Relaxed structures from a DFT study of CoCp(CO)2 adsorbed on amorphous SiO2 with 4.1 OH per nm²

They can include metastable forms and reference structures, such as a clean host or a free molecule. Learned potentials proposed many of the starting structures, and made any amorphous part.

A slab (C7CoH17O62Si29), relaxed in r2SCAN+rVV10 with the first 34 atoms held:
116
Lattice="12.0481 0 0 -0.1842 12.0409 0 0 0 32" pbc="T T F"
H 6.495 8.504 5
H 1.397 2.37 5.221
H 5.891 4.253 5.189
H 11.44 11.547 5.236
O 0.269 11.591 5.618
O 0.771 2.226 5.933
O 8.161 3.645 6.092
H 10.633 4.226 6.212
Si 6.606 3.958 6.436
Si 6.571 8.685 6.449
Si 0.771 0.764 6.654
O 7.192 10.182 6.744
H 2.94 4.14 6.884
Si 9.444 3.98 7.027
O 5.941 2.668 7.147
O 7.549 7.546 7.092
O 5.076 8.57 7.086
O 2.237 0.405 7.21
O 6.488 5.182 7.481
O 9.145 0.083 7.704
O 11.695 0.874 7.784
O 9.067 5.368 7.81
O 3.884 10.753 7.875
O 9.703 2.679 7.951
Si 7.654 6.183 7.968
Si 7.948 10.878 8
Si 3.326 0.06 8.346
Si 10.2 1.178 8.301
Si 4.285 9.267 8.312
O 8.806 9.659 8.647
O 2.967 8.441 8.835
O 6.863 11.426 9.101
O 5.329 9.28 9.562
O 2.308 11.819 9.685
Si 3.016 4.295 8.33
O 3.021 5.891 8.465
O 4.472 1.163 8.661
Si 5.369 2.513 8.671
O 4.382 3.743 8.991
O 1.802 3.597 9.15
O 7.315 6.419 9.535
Si 2.85 7.022 9.573
O 6.525 2.624 9.82
O 10.347 1.09 9.901
Si 9.198 9.466 10.212
O 1.403 6.791 10.269
O 11.72 3.269 10.546
O 10.692 9.978 10.475
O 4.126 7.034 10.589
Si 1.285 3.316 10.661
O 8.996 7.953 10.715
Si 7.112 11.487 10.706
O 9.042 3.176 10.781
Si 10.447 2.351 10.922
Si 4.959 8.408 10.913
O 7.966 0.859 11.035
Si 7.61 2.431 11.018
Si 7.649 7.079 10.965
Si 2.004 0.288 11.136
O 8.184 10.357 11.1
O 1.952 1.926 11.218
O 0.324 11.799 11.344
O 6.402 7.996 11.493
O 1.671 4.581 11.637
Si 1.159 6.133 11.736
O 5.873 11.322 11.734
O 3.969 9.272 11.848
Si 11.439 10.568 11.779
O 7.922 6.038 12.167
O 11.69 6.182 12.315
O 0.282 9.328 12.305
O 2.753 11.637 12.273
O 10.726 1.813 12.41
O 7.146 2.748 12.537
O 1.96 7.17 12.713
O 10.37 11.191 12.842
Si 3.367 10.289 12.956
H 3.062 2.861 13.258
H 3.829 5.447 13.311
Si 1.177 8.468 13.352
Si 5.961 11.275 13.386
Si 10.335 0.652 13.472
H 8.023 10.414 13.587
Si 8.228 6.445 13.724
O 9.679 7.192 13.74
O 8.777 0.911 13.811
Si 11.182 6.637 13.815
Si 7.426 1.833 13.882
O 2.292 9.498 13.884
O 7.118 10.237 13.872
O 4.567 10.698 13.939
O 6.255 0.722 13.968
C 3.578 3.363 14.06
C 3.974 4.712 14.087
H 7.006 8.303 14.148
O 7.079 7.361 14.37
O 0.122 7.804 14.387
O 8.368 5.099 14.629
O 11.301 0.679 14.754
O 11.149 5.345 14.805
H 9.277 4.933 14.93
H -0.051 4.921 15.004
H 7.592 3.683 15.068
O 7.392 2.735 15.197
H 11.389 1.446 15.327
C 3.958 2.765 15.315
C 4.59 4.955 15.364
H 3.784 1.737 15.592
Co 2.653 4.321 15.678
H 4.99 5.904 15.688
C 1.288 3.401 16.124
C 4.612 3.74 16.103
O 0.37 2.772 16.447
C 2.097 5.794 16.378
O 1.763 6.771 16.878
H 5.031 3.595 17.085

A slab (C7CoH17O62Si29), relaxed in r2SCAN+rVV10 with the first 34 atoms held:
116
Lattice="12.0481 0 0 -0.1842 12.0409 0 0 0 32" pbc="T T F"
H 6.495 8.504 5
H 1.397 2.37 5.221
H 5.891 4.253 5.189
H 11.44 11.547 5.236
O 0.269 11.591 5.618
O 0.771 2.226 5.933
O 8.161 3.645 6.092
H 10.633 4.226 6.212
Si 6.606 3.958 6.436
Si 6.571 8.685 6.449
Si 0.771 0.764 6.654
O 7.192 10.182 6.744
H 2.94 4.14 6.884
Si 9.444 3.98 7.027
O 5.941 2.668 7.147
O 7.549 7.546 7.092
O 5.076 8.57 7.086
O 2.237 0.405 7.21
O 6.488 5.182 7.481
O 9.145 0.083 7.704
O 11.695 0.874 7.784
O 9.067 5.368 7.81
O 3.884 10.753 7.875
O 9.703 2.679 7.951
Si 7.654 6.183 7.968
Si 7.948 10.878 8
Si 3.326 0.06 8.346
Si 10.2 1.178 8.301
Si 4.285 9.267 8.312
O 8.806 9.659 8.647
O 2.967 8.441 8.835
O 6.863 11.426 9.101
O 5.329 9.28 9.562
O 2.308 11.819 9.685
Si 3.014 4.292 8.327
O 3.009 5.888 8.454
O 4.471 1.164 8.662
Si 5.366 2.516 8.668
O 4.382 3.745 8.99
O 1.804 3.578 9.142
O 7.325 6.421 9.536
Si 2.855 7.018 9.567
O 6.534 2.626 9.802
O 10.352 1.098 9.904
Si 9.196 9.471 10.215
O 1.413 6.785 10.274
O 10.682 10.001 10.492
O 11.736 3.271 10.565
O 4.142 7.025 10.563
Si 1.305 3.31 10.662
O 9.001 7.961 10.722
Si 7.106 11.491 10.703
O 9.046 3.177 10.793
Si 10.456 2.359 10.925
Si 4.964 8.394 10.911
O 7.962 0.863 11.034
Si 7.607 2.436 11.007
Si 7.657 7.077 10.971
Si 2.012 0.28 11.141
O 8.18 10.363 11.105
O 1.958 1.915 11.221
O 0.333 11.79 11.379
O 6.411 7.993 11.497
O 1.716 4.572 11.624
Si 1.199 6.12 11.743
O 5.862 11.319 11.722
O 3.969 9.254 11.847
Si 11.426 10.573 11.805
O 7.952 6.034 12.163
O 11.736 6.134 12.341
O 2.772 11.626 12.265
O 10.732 1.821 12.418
O 0.233 9.319 12.352
O 7.103 2.759 12.511
O 1.977 7.188 12.703
O 10.356 11.209 12.874
Si 3.372 10.273 12.953
O 4.613 5.548 13.285
Si 1.176 8.458 13.36
H 7.991 10.349 13.411
Si 5.952 11.265 13.374
Si 10.283 0.682 13.471
H 3.672 2.183 13.506
Si 8.271 6.39 13.729
O 8.729 0.955 13.792
H 1.016 2.549 13.843
Si 11.238 6.577 13.846
O 9.731 7.117 13.77
O 7.137 10.256 13.85
O 6.209 0.722 13.941
Si 7.361 1.851 13.86
O 2.277 9.51 13.88
O 4.572 10.671 13.939
C 3.897 5.064 14.042
H 7.019 8.228 14.165
C 3.172 2.393 14.44
O 7.153 7.304 14.42
O 0.154 7.769 14.412
C 1.773 2.601 14.608
O 8.417 5.009 14.583
O 11.199 0.898 14.787
O 11.239 5.286 14.839
H 9.319 4.844 14.901
H 0.047 4.862 15.005
H 7.536 3.675 15.075
O 7.237 2.748 15.176
Co 2.883 4.278 15.186
H 11.331 0.168 15.393
C 3.819 2.483 15.721
H 4.877 2.373 15.897
C 1.564 2.889 15.979
C 2.475 5.746 15.979
H 0.614 3.098 16.448
O 2.241 6.737 16.515
C 2.83 2.806 16.665
H 2.984 2.987 17.717

A slab (C7CoH17O62Si29), relaxed in r2SCAN+rVV10 with the first 34 atoms held:
116
Lattice="12.0481 0 0 -0.1842 12.0409 0 0 0 32" pbc="T T F"
H 6.495 8.504 5
H 1.397 2.37 5.221
H 5.891 4.253 5.189
H 11.44 11.547 5.236
O 0.269 11.591 5.618
O 0.771 2.226 5.933
O 8.161 3.645 6.092
H 10.633 4.226 6.212
Si 6.606 3.958 6.436
Si 6.571 8.685 6.449
Si 0.771 0.764 6.654
O 7.192 10.182 6.744
H 2.94 4.14 6.884
Si 9.444 3.98 7.027
O 5.941 2.668 7.147
O 7.549 7.546 7.092
O 5.076 8.57 7.086
O 2.237 0.405 7.21
O 6.488 5.182 7.481
O 9.145 0.083 7.704
O 11.695 0.874 7.784
O 9.067 5.368 7.81
O 3.884 10.753 7.875
O 9.703 2.679 7.951
Si 7.654 6.183 7.968
Si 7.948 10.878 8
Si 3.326 0.06 8.346
Si 10.2 1.178 8.301
Si 4.285 9.267 8.312
O 8.806 9.659 8.647
O 2.967 8.441 8.835
O 6.863 11.426 9.101
O 5.329 9.28 9.562
O 2.308 11.819 9.685
Si 3.013 4.297 8.333
O 3.002 5.891 8.482
O 4.471 1.166 8.663
Si 5.368 2.517 8.672
O 4.383 3.749 8.989
O 1.806 3.587 9.155
O 7.31 6.415 9.534
Si 2.842 7.027 9.589
O 6.525 2.636 9.821
O 10.363 1.092 9.899
Si 9.202 9.464 10.211
O 1.408 6.794 10.312
O 10.702 9.96 10.468
O 11.733 3.273 10.563
O 4.126 7.042 10.597
Si 1.298 3.313 10.671
O 8.995 7.95 10.706
Si 7.123 11.492 10.705
O 9.058 3.184 10.768
Si 10.459 2.352 10.92
Si 4.959 8.416 10.916
O 7.988 0.867 10.998
Si 7.627 2.435 11.003
Si 7.646 7.084 10.96
Si 2.009 0.285 11.137
O 8.193 10.362 11.099
O 1.961 1.922 11.227
O 0.331 11.788 11.338
O 6.405 8.008 11.486
O 1.698 4.57 11.649
O 5.89 11.355 11.746
Si 1.181 6.117 11.779
Si 11.466 10.54 11.767
O 3.982 9.281 11.862
O 7.901 6.053 12.173
O 0.32 9.303 12.28
O 2.757 11.638 12.275
O 10.728 1.802 12.407
O 11.714 6.13 12.377
O 7.186 2.732 12.532
O 1.976 7.158 12.755
O 10.41 11.151 12.847
H 3.751 3.184 12.906
Si 3.371 10.296 12.967
H 4.632 5.714 13.191
Si 1.188 8.462 13.367
Si 5.965 11.307 13.399
Si 10.361 0.616 13.451
Si 8.198 6.525 13.717
O 9.661 7.257 13.692
H 8.031 10.496 13.681
O 8.785 0.806 13.751
C 4.19 3.617 13.791
Si 11.148 6.661 13.829
Si 7.498 1.812 13.865
C 4.648 4.936 13.939
O 2.297 9.504 13.894
O 7.118 10.265 13.889
O 4.568 10.73 13.943
O 6.278 0.752 13.993
H 7.028 8.434 14.104
O 7.064 7.486 14.319
O 0.102 7.822 14.388
O 11.304 0.692 14.749
O 8.294 5.216 14.678
O 10.985 5.43 14.879
H 7.68 3.693 15.018
H 11.632 4.723 14.977
H 9.21 5.071 14.983
H 11.558 1.54 15.124
C 4.363 2.94 15.054
O 7.632 2.726 15.163
H 4.099 1.913 15.25
Co 3.118 4.547 15.32
C 5.097 5.085 15.3
C 1.637 3.745 15.421
O 0.6 3.21 15.486
H 5.495 5.996 15.719
C 4.957 3.839 15.972
C 2.552 6.033 15.984
O 2.211 7.029 16.44
H 5.232 3.625 16.991

A slab (C7CoH17O62Si29), relaxed in r2SCAN+rVV10 with the first 34 atoms held:
116
Lattice="12.0481 0 0 -0.1842 12.0409 0 0 0 32" pbc="T T F"
H 6.495 8.504 5
H 1.397 2.37 5.221
H 5.891 4.253 5.189
H 11.44 11.547 5.236
O 0.269 11.591 5.618
O 0.771 2.226 5.933
O 8.161 3.645 6.092
H 10.633 4.226 6.212
Si 6.606 3.958 6.436
Si 6.571 8.685 6.449
Si 0.771 0.764 6.654
O 7.192 10.182 6.744
H 2.94 4.14 6.884
Si 9.444 3.98 7.027
O 5.941 2.668 7.147
O 7.549 7.546 7.092
O 5.076 8.57 7.086
O 2.237 0.405 7.21
O 6.488 5.182 7.481
O 9.145 0.083 7.704
O 11.695 0.874 7.784
O 9.067 5.368 7.81
O 3.884 10.753 7.875
O 9.703 2.679 7.951
Si 7.654 6.183 7.968
Si 7.948 10.878 8
Si 3.326 0.06 8.346
Si 10.2 1.178 8.301
Si 4.285 9.267 8.312
O 8.806 9.659 8.647
O 2.967 8.441 8.835
O 6.863 11.426 9.101
O 5.329 9.28 9.562
O 2.308 11.819 9.685
Si 3.014 4.292 8.327
O 3.009 5.888 8.453
O 4.471 1.164 8.662
Si 5.365 2.516 8.668
O 4.381 3.745 8.99
O 1.803 3.579 9.142
O 7.325 6.422 9.536
Si 2.855 7.017 9.566
O 6.534 2.627 9.801
O 10.352 1.098 9.904
Si 9.196 9.471 10.215
O 1.413 6.785 10.272
O 10.682 10.001 10.491
O 11.735 3.271 10.565
O 4.142 7.025 10.563
Si 1.304 3.31 10.661
O 9.001 7.961 10.722
Si 7.106 11.491 10.703
O 9.045 3.177 10.793
Si 10.455 2.359 10.926
Si 4.964 8.394 10.911
O 7.961 0.863 11.033
Si 7.605 2.437 11.007
Si 7.657 7.077 10.971
Si 2.011 0.28 11.14
O 8.18 10.363 11.105
O 1.958 1.916 11.22
O 0.332 11.791 11.379
O 6.41 7.993 11.497
O 1.715 4.572 11.623
Si 1.198 6.12 11.741
O 5.863 11.319 11.723
O 3.968 9.254 11.846
Si 11.426 10.573 11.804
O 7.952 6.034 12.162
O 11.735 6.136 12.338
O 2.772 11.626 12.265
O 10.731 1.82 12.419
O 0.234 9.32 12.35
O 7.1 2.758 12.511
O 1.976 7.188 12.702
O 10.357 11.209 12.876
Si 3.371 10.273 12.953
O 4.593 5.56 13.309
Si 1.176 8.458 13.358
H 7.991 10.35 13.416
Si 5.951 11.265 13.374
Si 10.281 0.681 13.471
H 3.679 2.19 13.506
Si 8.271 6.39 13.728
O 8.726 0.954 13.788
H 1.018 2.543 13.817
Si 11.237 6.577 13.843
O 9.731 7.118 13.769
O 6.206 0.722 13.942
Si 7.358 1.851 13.86
O 2.277 9.51 13.88
O 7.136 10.256 13.851
O 4.572 10.669 13.938
C 3.877 5.066 14.059
H 7.017 8.226 14.166
C 3.169 2.389 14.436
O 7.152 7.303 14.42
O 0.154 7.769 14.411
C 1.767 2.591 14.591
O 8.419 5.008 14.582
O 11.19 0.897 14.791
O 11.238 5.285 14.836
H 9.322 4.844 14.898
H 0.047 4.861 14.999
H 7.538 3.675 15.076
O 7.236 2.748 15.175
Co 2.864 4.266 15.196
H 11.345 0.16 15.383
C 3.801 2.47 15.725
H 4.857 2.361 15.912
C 1.542 2.865 15.961
C 2.454 5.725 16.005
H 0.584 3.067 16.419
O 2.219 6.71 16.55
C 2.8 2.781 16.66
H 2.942 2.954 17.715
